Relaxed structures: P63/mmc Al5C3N(0001) on Fd-3m Si(111)

9 cells of Al5C3N(0001) on 7 of Si(111), with [2-1-10] along [2-31]; the film is strained by +1.9% and +1.9% in the plane and −0.7% along its normal. The learned potential PET-MAD placed the film on the substrate, for up to three pairs of terminations. DFT then relaxed up to 6 Å on each side of the interface, with the rest of the substrate held and the rest of the film rigid, and the same atoms of each slab alone.

The interface (90 Al, 54 C, 7 H, 18 N and 112 Si atoms), relaxed in r2SCAN+rVV10:
281
Lattice="-1.9202 9.9774 0 -7.6806 -6.6516 0 0 0 60.48" pbc="T T F"
H -5.749 -3.32 7.659
H -7.669 0.006 7.659
H -3.829 0.006 7.659
H -9.589 3.332 7.659
H -5.749 3.332 7.659
H -1.909 3.332 7.659
H -3.829 6.657 7.659
Si -5.752 -3.322 9.153
Si -7.672 0.004 9.153
Si -3.832 0.004 9.153
Si -9.592 3.33 9.153
Si -5.752 3.33 9.153
Si -1.911 3.33 9.153
Si -3.832 6.655 9.153
Si -7.673 -2.215 9.909
Si -3.833 -2.215 9.909
Si -5.753 1.111 9.909
Si -1.913 1.111 9.909
Si -7.673 4.437 9.909
Si -3.833 4.437 9.909
Si -1.912 7.763 9.909
Si -7.671 -2.214 12.258
Si -3.831 -2.214 12.258
Si -5.751 1.112 12.258
Si -1.911 1.112 12.258
Si -7.671 4.438 12.258
Si -3.831 4.438 12.258
Si -1.911 7.764 12.258
Si -7.671 -4.431 13.037
Si -5.751 -1.106 13.037
Si -1.911 -1.106 13.037
Si -7.671 2.22 13.037
Si -3.831 2.22 13.037
Si -5.751 5.546 13.037
Si -1.91 5.546 13.037
Si -7.681 -4.434 15.384
Si -5.76 -1.109 15.384
Si -1.92 -1.109 15.384
Si -7.681 2.217 15.384
Si -3.84 2.217 15.384
Si -5.76 5.543 15.384
Si -1.92 5.543 15.384
Si -5.76 -3.326 16.168
Si -7.681 0 16.168
Si -3.84 0 16.168
Si 0 0 16.168
Si -5.76 3.326 16.168
Si -1.92 3.326 16.168
Si -3.84 6.652 16.168
Si -5.76 -3.326 18.52
Si -7.681 0 18.52
Si -3.84 0 18.52
Si 0 0 18.52
Si -5.76 3.326 18.52
Si -1.92 3.326 18.52
Si -3.84 6.652 18.52
Si -7.681 -2.217 19.304
Si -3.84 -2.217 19.304
Si -5.76 1.109 19.304
Si -1.92 1.109 19.304
Si -7.681 4.434 19.304
Si -3.84 4.434 19.304
Si -1.92 7.76 19.304
Si -7.681 -2.217 21.655
Si -3.84 -2.217 21.655
Si -5.76 1.109 21.655
Si -1.92 1.109 21.655
Si -7.681 4.434 21.655
Si -3.84 4.434 21.655
Si -1.92 7.76 21.655
Si -7.681 -4.434 22.439
Si -5.76 -1.109 22.439
Si -1.92 -1.109 22.439
Si -7.681 2.217 22.439
Si -3.84 2.217 22.439
Si -5.76 5.543 22.439
Si -1.92 5.543 22.439
Si -7.681 -4.434 24.791
Si -5.76 -1.109 24.791
Si -1.92 -1.109 24.791
Si -7.681 2.217 24.791
Si -3.84 2.217 24.791
Si -5.76 5.543 24.791
Si -1.92 5.543 24.791
Si -5.76 -3.326 25.575
Si -7.681 0 25.575
Si -3.84 0 25.575
Si 0 0 25.575
Si -5.76 3.326 25.575
Si -1.92 3.326 25.575
Si -3.84 6.652 25.575
Si -5.734 -3.352 27.907
Si -7.689 0.029 27.927
Si -3.866 -0.02 27.926
Si -0.04 -0.012 27.908
Si -5.736 3.316 27.927
Si -1.915 3.363 27.907
Si -3.843 6.651 28.031
Si -7.632 -2.201 28.617
Si -1.964 1.143 28.618
Si -7.694 4.381 28.618
Si -5.763 1.108 28.737
Si -3.886 -2.211 28.792
Si -3.828 4.391 28.794
Si -1.893 7.794 28.794
Si -7.695 -2.227 30.932
Si -1.913 1.106 30.933
Si -7.69 4.448 30.934
Si -5.767 1.108 31.144
Si -3.935 -2.179 31.179
Si -3.832 4.341 31.182
Si -1.852 7.818 31.18
Si -7.686 -4.434 31.628
Si -1.942 -1.073 31.68
Si -5.788 5.513 31.681
Si -1.884 5.538 31.681
Si -5.991 -1.061 32.1
Si -3.776 1.995 32.101
Si -7.532 2.386 32.102
Al -8.508 -1.147 33.96
Al -2.451 -0.14 33.961
Al -5.769 1.105 33.986
Al -6.351 4.601 33.961
Al -7.69 -4.437 34.068
C -6.394 -0.798 34.074
C -3.809 1.517 34.076
C -7.105 2.597 34.076
Al -5.023 -2.387 34.178
Al -9.167 2.205 34.178
Al -3.118 3.498 34.179
Al -3.849 6.648 34.295
C -5.793 -4.097 34.522
C -3.213 -1.873 34.527
C -0.662 0.401 34.523
C -1.253 3.685 34.524
C -4.469 4.809 34.526
C -1.946 7.032 34.528
Al -6.419 -0.798 36.19
Al -3.797 1.497 36.19
Al -7.094 2.619 36.191
Al -5.807 -4.105 36.395
Al -3.213 -1.817 36.405
Al -0.664 0.417 36.395
Al -1.24 3.679 36.397
Al -4.518 4.782 36.405
Al -1.9 7.004 36.406
C -5.771 1.106 37.079
C -5.155 -2.185 37.331
C -8.277 -1.098 37.325
C -2.608 0.036 37.325
C -8.929 2.218 37.333
C -3.229 3.284 37.333
C -6.426 4.378 37.324
C -7.69 -4.437 37.41
C -3.85 6.648 37.4
Al -7.03 -2.559 38.331
Al -4.504 -0.352 38.291
Al -7.666 0.738 38.291
Al -1.967 1.846 38.331
Al -5.141 2.931 38.291
Al -8.314 4.03 38.331
Al -2.586 5.168 38.323
Al -5.765 6.294 38.323
Al -3.2 8.484 38.323
C -7.05 -2.589 40.23
C -4.49 -0.372 40.23
C -7.69 0.737 40.23
C -1.93 1.845 40.23
C -5.13 2.954 40.23
C -8.33 4.063 40.23
C -2.57 5.171 40.23
C -5.77 6.28 40.23
C -3.21 8.497 40.23
Al -7.69 -4.437 40.51
Al -5.13 -2.219 40.51
Al -8.33 -1.111 40.51
Al -2.57 -0.002 40.51
Al -5.77 1.106 40.51
Al -8.97 2.215 40.51
Al -3.21 3.324 40.51
Al -6.41 4.432 40.51
Al -3.85 6.649 40.51
N -7.692 -4.436 42.481
Al -7.052 -2.589 42.482
N -5.131 -2.219 42.481
N -8.332 -1.111 42.481
Al -4.491 -0.372 42.482
N -2.571 -0.002 42.481
Al -7.692 0.737 42.482
N -5.771 1.106 42.481
Al -1.931 1.845 42.482
N -8.972 2.215 42.481
Al -5.131 2.954 42.482
N -3.211 3.324 42.481
Al -8.332 4.063 42.482
N -6.412 4.432 42.481
Al -2.571 5.171 42.482
Al -5.771 6.28 42.482
N -3.851 6.649 42.481
Al -3.211 8.497 42.482
Al -7.691 -4.438 44.453
Al -5.131 -2.22 44.453
Al -8.331 -1.112 44.453
Al -2.571 -0.003 44.453
Al -5.771 1.105 44.453
Al -8.971 2.214 44.453
Al -3.21 3.323 44.453
Al -6.411 4.431 44.453
Al -3.851 6.649 44.453
C -7.051 -2.59 44.733
C -4.491 -0.373 44.733
C -7.691 0.736 44.733
C -1.93 1.844 44.733
C -5.131 2.953 44.733
C -8.331 4.062 44.733
C -2.571 5.17 44.733
C -5.771 6.279 44.733
C -3.21 8.496 44.733
Al -7.052 -2.589 46.65
Al -4.492 -0.372 46.65
Al -7.692 0.736 46.65
Al -1.932 1.845 46.65
Al -5.132 2.954 46.65
Al -8.332 4.062 46.65
Al -2.572 5.171 46.65
Al -5.772 6.279 46.65
Al -3.212 8.496 46.65
C -7.691 -4.437 47.636
C -5.131 -2.22 47.636
C -8.331 -1.112 47.636
C -2.571 -0.003 47.636
C -5.771 1.106 47.636
C -8.971 2.214 47.636
C -3.211 3.323 47.636
C -6.411 4.431 47.636
C -3.851 6.649 47.636
Al -5.77 -4.067 48.62
Al -3.21 -1.85 48.62
Al -6.41 -0.741 48.62
Al -0.65 0.367 48.62
Al -3.85 1.476 48.62
Al -7.05 2.585 48.62
Al -1.29 3.693 48.62
Al -4.49 4.802 48.62
Al -1.93 7.019 48.62
C -5.77 -4.072 50.531
C -3.21 -1.855 50.531
C -6.41 -0.746 50.531
C -0.65 0.362 50.531
C -3.85 1.471 50.531
C -7.05 2.58 50.531
C -1.29 3.688 50.531
C -4.49 4.797 50.531
C -1.93 7.014 50.531
Al -7.69 -4.441 50.84
Al -5.129 -2.224 50.84
Al -8.33 -1.115 50.84
Al -2.569 -0.007 50.84
Al -5.769 1.102 50.84
Al -8.97 2.211 50.84
Al -3.209 3.319 50.84
Al -6.41 4.428 50.84
Al -3.849 6.645 50.84
Al -5.771 -4.071 52.709
Al -3.21 -1.854 52.709
Al -6.411 -0.745 52.709
Al -0.65 0.364 52.709
Al -3.85 1.472 52.709
Al -7.051 2.581 52.709
Al -1.29 3.69 52.709
Al -4.49 4.798 52.709
Al -1.93 7.015 52.709
N -7.69 -4.442 52.849
N -5.13 -2.225 52.849
N -8.33 -1.116 52.849
N -2.57 -0.007 52.849
N -5.77 1.101 52.849
N -8.97 2.21 52.849
N -3.21 3.318 52.849
N -6.41 4.427 52.849
N -3.85 6.644 52.849

The strained slab of P63/mmc Al5C3N(0001) alone (90 Al, 54 C and 18 N atoms), relaxed in r2SCAN+rVV10:
162
Lattice="-1.9202 9.9774 0 -7.6806 -6.6516 0 0 0 32" pbc="T T F"
Al -7.694 -4.436 6.671
Al -5.134 -2.219 6.671
Al -8.334 -1.111 6.671
Al -2.574 -0.002 6.671
Al -5.774 1.107 6.671
Al -8.974 2.215 6.671
Al -3.213 3.324 6.671
Al -6.414 4.432 6.671
Al -3.854 6.65 6.671
C -5.774 -4.067 6.873
C -3.214 -1.85 6.873
C -6.414 -0.741 6.873
C -0.653 0.367 6.873
C -3.854 1.476 6.873
C -7.054 2.585 6.873
C -1.294 3.693 6.873
C -4.494 4.802 6.873
C -1.934 7.019 6.873
Al -5.773 -4.066 8.812
Al -3.213 -1.849 8.812
Al -6.413 -0.74 8.812
Al -0.653 0.368 8.812
Al -3.853 1.477 8.812
Al -7.053 2.586 8.812
Al -1.293 3.694 8.812
Al -4.493 4.803 8.812
Al -1.933 7.02 8.812
C -7.693 -4.435 9.81
C -5.133 -2.218 9.81
C -8.334 -1.109 9.81
C -2.573 -0.001 9.81
C -5.773 1.108 9.81
C -8.974 2.216 9.81
C -3.213 3.325 9.81
C -6.413 4.433 9.81
C -3.853 6.651 9.81
Al -7.053 -2.587 10.797
Al -4.493 -0.37 10.797
Al -7.693 0.739 10.797
Al -1.933 1.847 10.797
Al -5.133 2.956 10.797
Al -8.333 4.064 10.797
Al -2.573 5.173 10.797
Al -5.773 6.282 10.797
Al -3.213 8.499 10.797
C -7.053 -2.586 12.711
C -4.492 -0.369 12.711
C -7.692 0.739 12.711
C -1.932 1.848 12.711
C -5.132 2.957 12.711
C -8.333 4.065 12.711
C -2.572 5.174 12.711
C -5.772 6.282 12.711
C -3.212 8.5 12.711
Al -7.693 -4.434 12.991
Al -5.132 -2.217 12.991
Al -8.332 -1.108 12.991
Al -2.572 0.001 12.991
Al -5.772 1.109 12.991
Al -8.973 2.218 12.991
Al -3.212 3.326 12.991
Al -6.412 4.435 12.991
Al -3.852 6.652 12.991
N -7.694 -4.434 14.963
Al -7.054 -2.586 14.964
N -5.134 -2.216 14.963
N -8.334 -1.108 14.963
Al -4.494 -0.369 14.964
N -2.574 0.001 14.963
Al -7.694 0.74 14.964
N -5.774 1.109 14.963
Al -1.933 1.848 14.964
N -8.974 2.218 14.963
Al -5.134 2.957 14.964
N -3.214 3.326 14.963
Al -8.334 4.065 14.964
N -6.414 4.435 14.963
Al -2.574 5.174 14.964
Al -5.774 6.283 14.964
N -3.854 6.652 14.963
Al -3.214 8.5 14.964
Al -7.693 -4.435 16.935
Al -5.133 -2.217 16.935
Al -8.333 -1.109 16.935
Al -2.573 0 16.935
Al -5.773 1.108 16.935
Al -8.973 2.217 16.935
Al -3.213 3.325 16.935
Al -6.413 4.434 16.935
Al -3.853 6.651 16.935
C -7.053 -2.587 17.214
C -4.493 -0.37 17.214
C -7.693 0.739 17.214
C -1.933 1.847 17.214
C -5.133 2.956 17.214
C -8.333 4.064 17.214
C -2.573 5.173 17.214
C -5.773 6.282 17.214
C -3.213 8.499 17.214
Al -7.054 -2.587 19.131
Al -4.494 -0.37 19.131
Al -7.694 0.739 19.131
Al -1.934 1.848 19.131
Al -5.134 2.956 19.131
Al -8.335 4.065 19.131
Al -2.574 5.174 19.131
Al -5.774 6.282 19.131
Al -3.214 8.499 19.131
C -7.694 -4.435 20.117
C -5.133 -2.217 20.117
C -8.334 -1.109 20.117
C -2.573 0 20.117
C -5.774 1.108 20.117
C -8.974 2.217 20.117
C -3.213 3.326 20.117
C -6.413 4.434 20.117
C -3.853 6.651 20.117
Al -5.772 -4.064 21.101
Al -3.212 -1.847 21.101
Al -6.412 -0.739 21.101
Al -0.652 0.37 21.101
Al -3.852 1.479 21.101
Al -7.053 2.587 21.101
Al -1.292 3.696 21.101
Al -4.492 4.804 21.101
Al -1.932 7.022 21.101
C -5.772 -4.069 23.012
C -3.212 -1.852 23.012
C -6.412 -0.743 23.012
C -0.652 0.365 23.012
C -3.852 1.474 23.012
C -7.052 2.583 23.012
C -1.292 3.691 23.012
C -4.492 4.8 23.012
C -1.932 7.017 23.012
Al -7.692 -4.438 23.321
Al -5.132 -2.221 23.321
Al -8.332 -1.112 23.321
Al -2.571 -0.004 23.321
Al -5.772 1.105 23.321
Al -8.972 2.213 23.321
Al -3.212 3.322 23.321
Al -6.412 4.431 23.321
Al -3.852 6.648 23.321
Al -5.773 -4.068 25.191
Al -3.213 -1.851 25.191
Al -6.413 -0.742 25.191
Al -0.652 0.366 25.191
Al -3.853 1.475 25.191
Al -7.053 2.584 25.191
Al -1.292 3.692 25.191
Al -4.493 4.801 25.191
Al -1.932 7.018 25.191
N -7.693 -4.439 25.331
N -5.132 -2.222 25.331
N -8.333 -1.113 25.331
N -2.572 -0.005 25.331
N -5.772 1.104 25.331
N -8.973 2.213 25.331
N -3.212 3.321 25.331
N -6.412 4.43 25.331
N -3.852 6.647 25.331

The interface (90 Al, 54 C, 7 H, 18 N and 112 Si atoms), relaxed in r2SCAN+rVV10:
281
Lattice="-1.9202 9.9774 0 -7.6806 -6.6516 0 0 0 60.48" pbc="T T F"
H -5.749 -3.32 7.591
H -7.669 0.006 7.591
H -3.829 0.006 7.591
H -9.589 3.332 7.591
H -5.749 3.332 7.591
H -1.909 3.332 7.591
H -3.829 6.657 7.591
Si -5.752 -3.322 9.085
Si -7.672 0.004 9.085
Si -3.832 0.004 9.085
Si -9.592 3.33 9.085
Si -5.752 3.33 9.085
Si -1.911 3.33 9.085
Si -3.832 6.655 9.085
Si -7.673 -2.215 9.841
Si -3.833 -2.215 9.841
Si -5.753 1.111 9.841
Si -1.913 1.111 9.841
Si -7.673 4.437 9.841
Si -3.833 4.437 9.841
Si -1.912 7.763 9.841
Si -7.671 -2.214 12.19
Si -3.831 -2.214 12.19
Si -5.751 1.112 12.19
Si -1.911 1.112 12.19
Si -7.671 4.438 12.19
Si -3.831 4.438 12.19
Si -1.911 7.764 12.19
Si -7.671 -4.431 12.97
Si -5.751 -1.106 12.97
Si -1.911 -1.106 12.97
Si -7.671 2.22 12.97
Si -3.831 2.22 12.97
Si -5.751 5.546 12.97
Si -1.91 5.546 12.97
Si -7.681 -4.434 15.317
Si -5.76 -1.109 15.317
Si -1.92 -1.109 15.317
Si -7.681 2.217 15.317
Si -3.84 2.217 15.317
Si -5.76 5.543 15.317
Si -1.92 5.543 15.317
Si -5.76 -3.326 16.101
Si -7.681 0 16.101
Si -3.84 0 16.101
Si 0 0 16.101
Si -5.76 3.326 16.101
Si -1.92 3.326 16.101
Si -3.84 6.652 16.101
Si -5.76 -3.326 18.452
Si -7.681 0 18.452
Si -3.84 0 18.452
Si 0 0 18.452
Si -5.76 3.326 18.452
Si -1.92 3.326 18.452
Si -3.84 6.652 18.452
Si -7.681 -2.217 19.236
Si -3.84 -2.217 19.236
Si -5.76 1.109 19.236
Si -1.92 1.109 19.236
Si -7.681 4.434 19.236
Si -3.84 4.434 19.236
Si -1.92 7.76 19.236
Si -7.681 -2.217 21.588
Si -3.84 -2.217 21.588
Si -5.76 1.109 21.588
Si -1.92 1.109 21.588
Si -7.681 4.434 21.588
Si -3.84 4.434 21.588
Si -1.92 7.76 21.588
Si -7.681 -4.434 22.372
Si -5.76 -1.109 22.372
Si -1.92 -1.109 22.372
Si -7.681 2.217 22.372
Si -3.84 2.217 22.372
Si -5.76 5.543 22.372
Si -1.92 5.543 22.372
Si -7.681 -4.434 24.723
Si -5.76 -1.109 24.723
Si -1.92 -1.109 24.723
Si -7.681 2.217 24.723
Si -3.84 2.217 24.723
Si -5.76 5.543 24.723
Si -1.92 5.543 24.723
Si -5.76 -3.326 25.507
Si -7.681 0 25.507
Si -3.84 0 25.507
Si 0 0 25.507
Si -5.76 3.326 25.507
Si -1.92 3.326 25.507
Si -3.84 6.652 25.507
Si -5.788 -3.339 27.836
Si -3.843 0.026 27.835
Si -3.822 6.637 27.836
Si -7.636 -0.016 27.888
Si -0.041 -0.034 27.888
Si -1.924 3.325 27.873
Si -5.775 3.375 27.889
Si -3.844 -2.219 28.48
Si -5.724 1.168 28.644
Si -7.756 4.437 28.644
Si -1.891 7.695 28.643
Si -7.682 -2.252 28.695
Si -1.954 1.122 28.694
Si -3.816 4.452 28.695
Si -3.848 -2.218 30.754
Si -5.718 1.174 30.997
Si -7.771 4.443 30.998
Si -1.894 7.682 30.997
Si -7.596 -2.292 31.087
Si -2.036 1.065 31.087
Si -3.83 4.549 31.087
Si -1.94 -1.24 31.64
Si -5.649 -1.058 31.64
Si -7.687 2.216 31.57
Si -5.872 5.619 31.64
Si -7.83 -4.564 31.979
Si -3.885 2.402 31.977
Si -1.746 5.479 31.977
N -0.53 1.879 33.883
N -3.878 2.833 33.882
N -1.378 5.255 33.883
Al -5.174 -0.776 34.006
Al -6.358 5.887 34.007
Al -3.855 8.181 34.007
N -5.758 -2.655 34.325
N -3.271 -0.352 34.324
N -6.449 0.721 34.346
N -7.017 4.034 34.346
N -4.439 6.321 34.325
N -1.921 8.537 34.346
Al -7.613 -2.924 34.372
Al -8.336 0.469 34.397
Al -2.577 1.39 34.371
Al -5.855 2.526 34.397
Al -8.877 3.646 34.397
Al -3.278 4.849 34.371
Al -5.676 -2.599 36.23
Al -3.264 -0.451 36.23
Al -4.529 6.364 36.23
Al -6.377 0.657 36.27
Al -6.998 4.128 36.27
Al -2.013 8.507 36.27
Al -0.622 1.854 36.418
Al -3.855 2.924 36.419
Al -1.311 5.188 36.418
C -7.707 -2.937 36.507
C -2.542 1.478 36.507
C -3.22 4.774 36.507
C -8.358 0.36 36.57
C -5.75 2.562 36.57
C -8.961 3.72 36.57
C -5.139 -0.771 36.668
C -6.381 5.915 36.668
C -3.869 8.148 36.668
Al -7.649 -2.934 38.481
Al -5.126 -0.758 38.531
Al -8.329 0.394 38.496
Al -2.567 1.426 38.482
Al -5.795 2.568 38.496
Al -8.945 3.677 38.496
Al -3.252 4.823 38.481
Al -6.399 5.919 38.531
Al -3.865 8.13 38.531
C -5.77 -2.592 39.497
C -3.21 -0.374 39.497
C -6.41 0.734 39.497
C -0.65 1.843 39.497
C -3.85 2.951 39.497
C -7.05 4.06 39.497
C -1.29 5.169 39.497
C -4.49 6.277 39.497
C -1.93 8.494 39.497
Al -6.41 -4.439 40.483
Al -3.849 -2.221 40.483
Al -7.05 -1.113 40.483
Al -1.289 -0.004 40.483
Al -4.49 1.104 40.483
Al -7.69 2.213 40.483
Al -1.929 3.322 40.483
Al -5.13 4.43 40.483
Al -2.569 6.647 40.483
C -6.411 -4.438 42.4
C -3.851 -2.221 42.4
C -7.051 -1.112 42.4
C -1.291 -0.004 42.4
C -4.491 1.105 42.4
C -7.691 2.214 42.4
C -1.931 3.322 42.4
C -5.131 4.431 42.4
C -2.571 6.648 42.4
Al -5.771 -2.59 42.679
Al -3.211 -0.373 42.679
Al -6.411 0.736 42.679
Al -0.65 1.844 42.679
Al -3.851 2.953 42.679
Al -7.051 4.061 42.679
Al -1.29 5.17 42.679
Al -4.491 6.279 42.679
Al -1.93 8.496 42.679
Al -6.41 -4.437 44.652
N -5.771 -2.59 44.651
Al -3.85 -2.22 44.652
Al -7.05 -1.111 44.652
N -3.21 -0.373 44.651
Al -1.29 -0.003 44.652
N -6.41 0.736 44.651
Al -4.49 1.106 44.652
N -0.65 1.844 44.651
Al -7.69 2.214 44.652
N -3.85 2.953 44.651
Al -1.93 3.323 44.652
N -7.051 4.061 44.651
Al -5.13 4.432 44.652
N -1.29 5.17 44.651
N -4.49 6.278 44.651
Al -2.57 6.649 44.652
N -1.93 8.496 44.651
Al -5.771 -2.589 46.623
Al -3.21 -0.372 46.623
Al -6.41 0.737 46.623
Al -0.65 1.845 46.623
Al -3.85 2.954 46.623
Al -7.051 4.062 46.623
Al -1.29 5.171 46.623
Al -4.49 6.279 46.623
Al -1.93 8.497 46.623
C -6.411 -4.437 46.902
C -3.85 -2.22 46.902
C -7.051 -1.111 46.902
C -1.29 -0.003 46.902
C -4.49 1.106 46.902
C -7.691 2.215 46.902
C -1.93 3.323 46.902
C -5.13 4.432 46.902
C -2.57 6.649 46.902
Al -6.409 -4.439 48.817
Al -3.849 -2.222 48.817
Al -7.049 -1.114 48.817
Al -1.288 -0.005 48.817
Al -4.489 1.104 48.817
Al -7.689 2.212 48.817
Al -1.928 3.321 48.817
Al -5.129 4.429 48.817
Al -2.568 6.647 48.817
C -5.77 -2.592 49.795
C -3.21 -0.375 49.795
C -6.41 0.734 49.795
C -0.65 1.842 49.795
C -3.85 2.951 49.795
C -7.05 4.06 49.795
C -1.29 5.168 49.795
C -4.49 6.277 49.795
C -1.93 8.494 49.795
Al -7.688 -2.961 50.793
Al -5.127 -0.744 50.793
Al -8.328 0.364 50.793
Al -2.567 1.473 50.793
Al -5.768 2.582 50.793
Al -8.968 3.69 50.793
Al -3.207 4.799 50.793
Al -6.407 5.907 50.793
Al -3.847 8.125 50.793
C -7.689 -2.962 52.735
C -5.129 -0.744 52.735
C -8.329 0.364 52.735
C -2.569 1.473 52.735
C -5.769 2.581 52.735
C -8.969 3.69 52.735
C -3.209 4.798 52.735
C -6.409 5.907 52.735
C -3.849 8.124 52.735
Al -5.769 -2.591 52.951
Al -3.209 -0.374 52.951
Al -6.409 0.735 52.951
Al -0.649 1.843 52.951
Al -3.849 2.952 52.951
Al -7.049 4.06 52.951
Al -1.289 5.169 52.951
Al -4.489 6.278 52.951
Al -1.929 8.495 52.951

The strained slab of P63/mmc Al5C3N(0001) alone (90 Al, 54 C and 18 N atoms), relaxed in r2SCAN+rVV10:
162
Lattice="-1.9202 9.9774 0 -7.6806 -6.6516 0 0 0 32" pbc="T T F"
N -5.774 -2.592 6.67
N -3.213 -0.375 6.67
N -6.414 0.733 6.67
N -0.653 1.842 6.67
N -3.854 2.951 6.67
N -7.054 4.059 6.67
N -1.293 5.168 6.67
N -4.493 6.276 6.67
N -1.933 8.493 6.67
Al -7.694 -2.962 6.808
Al -5.133 -0.745 6.808
Al -8.334 0.364 6.808
Al -2.573 1.473 6.808
Al -5.774 2.581 6.808
Al -8.974 3.69 6.808
Al -3.213 4.798 6.808
Al -6.413 5.907 6.808
Al -3.853 8.124 6.808
Al -5.773 -2.592 8.674
Al -3.213 -0.375 8.674
Al -6.414 0.733 8.674
Al -0.653 1.842 8.674
Al -3.853 2.951 8.674
Al -7.053 4.059 8.674
Al -1.293 5.168 8.674
Al -4.493 6.276 8.674
Al -1.933 8.493 8.674
C -7.694 -2.962 8.976
C -5.133 -0.745 8.976
C -8.334 0.364 8.976
C -2.573 1.473 8.976
C -5.773 2.581 8.976
C -8.974 3.69 8.976
C -3.213 4.798 8.976
C -6.413 5.907 8.976
C -3.853 8.124 8.976
Al -7.695 -2.961 10.889
Al -5.134 -0.744 10.889
Al -8.335 0.365 10.889
Al -2.574 1.473 10.889
Al -5.774 2.582 10.889
Al -8.975 3.69 10.889
Al -3.214 4.799 10.889
Al -6.415 5.908 10.889
Al -3.854 8.125 10.889
C -5.775 -2.591 11.881
C -3.215 -0.374 11.881
C -6.415 0.734 11.881
C -0.655 1.843 11.881
C -3.855 2.952 11.881
C -7.055 4.06 11.881
C -1.295 5.169 11.881
C -4.495 6.277 11.881
C -1.935 8.495 11.881
Al -6.415 -4.438 12.867
Al -3.854 -2.221 12.867
Al -7.055 -1.112 12.867
Al -1.294 -0.004 12.867
Al -4.495 1.105 12.867
Al -7.695 2.213 12.867
Al -1.934 3.322 12.867
Al -5.135 4.431 12.867
Al -2.574 6.648 12.867
C -6.416 -4.438 14.784
C -3.856 -2.22 14.784
C -7.056 -1.112 14.784
C -1.296 -0.003 14.784
C -4.496 1.105 14.784
C -7.696 2.214 14.784
C -1.936 3.322 14.784
C -5.136 4.431 14.784
C -2.576 6.648 14.784
Al -5.776 -2.59 15.063
Al -3.216 -0.373 15.063
Al -6.416 0.736 15.063
Al -0.655 1.845 15.063
Al -3.855 2.953 15.063
Al -7.056 4.062 15.063
Al -1.295 5.17 15.063
Al -4.496 6.279 15.063
Al -1.935 8.496 15.063
Al -6.415 -4.437 17.036
N -5.775 -2.59 17.035
Al -3.855 -2.22 17.036
Al -7.055 -1.111 17.036
N -3.215 -0.373 17.035
Al -1.295 -0.003 17.036
N -6.415 0.736 17.035
Al -4.495 1.106 17.036
N -0.655 1.844 17.035
Al -7.695 2.215 17.036
N -3.855 2.953 17.035
Al -1.935 3.323 17.036
N -7.055 4.061 17.035
Al -5.135 4.432 17.036
N -1.295 5.17 17.035
N -4.495 6.279 17.035
Al -2.575 6.649 17.036
N -1.935 8.496 17.035
Al -5.775 -2.589 19.007
Al -3.215 -0.372 19.007
Al -6.415 0.737 19.007
Al -0.655 1.845 19.007
Al -3.855 2.954 19.007
Al -7.056 4.062 19.007
Al -1.295 5.171 19.007
Al -4.495 6.28 19.007
Al -1.935 8.497 19.007
C -6.415 -4.437 19.287
C -3.855 -2.22 19.287
C -7.056 -1.111 19.287
C -1.295 -0.003 19.287
C -4.495 1.106 19.287
C -7.696 2.215 19.287
C -1.935 3.323 19.287
C -5.135 4.432 19.287
C -2.575 6.649 19.287
Al -6.413 -4.439 21.201
Al -3.853 -2.222 21.201
Al -7.054 -1.113 21.201
Al -1.293 -0.005 21.201
Al -4.493 1.104 21.201
Al -7.694 2.212 21.201
Al -1.933 3.321 21.201
Al -5.133 4.43 21.201
Al -2.573 6.647 21.201
C -5.775 -2.592 22.179
C -3.215 -0.374 22.179
C -6.415 0.734 22.179
C -0.655 1.843 22.179
C -3.855 2.951 22.179
C -7.055 4.06 22.179
C -1.295 5.168 22.179
C -4.495 6.277 22.179
C -1.935 8.494 22.179
Al -7.692 -2.961 23.177
Al -5.132 -0.744 23.177
Al -8.333 0.365 23.177
Al -2.572 1.473 23.177
Al -5.772 2.582 23.177
Al -8.973 3.69 23.177
Al -3.212 4.799 23.177
Al -6.412 5.908 23.177
Al -3.852 8.125 23.177
C -7.694 -2.962 25.119
C -5.134 -0.744 25.119
C -8.334 0.364 25.119
C -2.574 1.473 25.119
C -5.774 2.582 25.119
C -8.974 3.69 25.119
C -3.214 4.799 25.119
C -6.414 5.907 25.119
C -3.854 8.125 25.119
Al -5.774 -2.591 25.335
Al -3.214 -0.374 25.335
Al -6.414 0.735 25.335
Al -0.653 1.843 25.335
Al -3.854 2.952 25.335
Al -7.054 4.061 25.335
Al -1.294 5.169 25.335
Al -4.494 6.278 25.335
Al -1.934 8.495 25.335
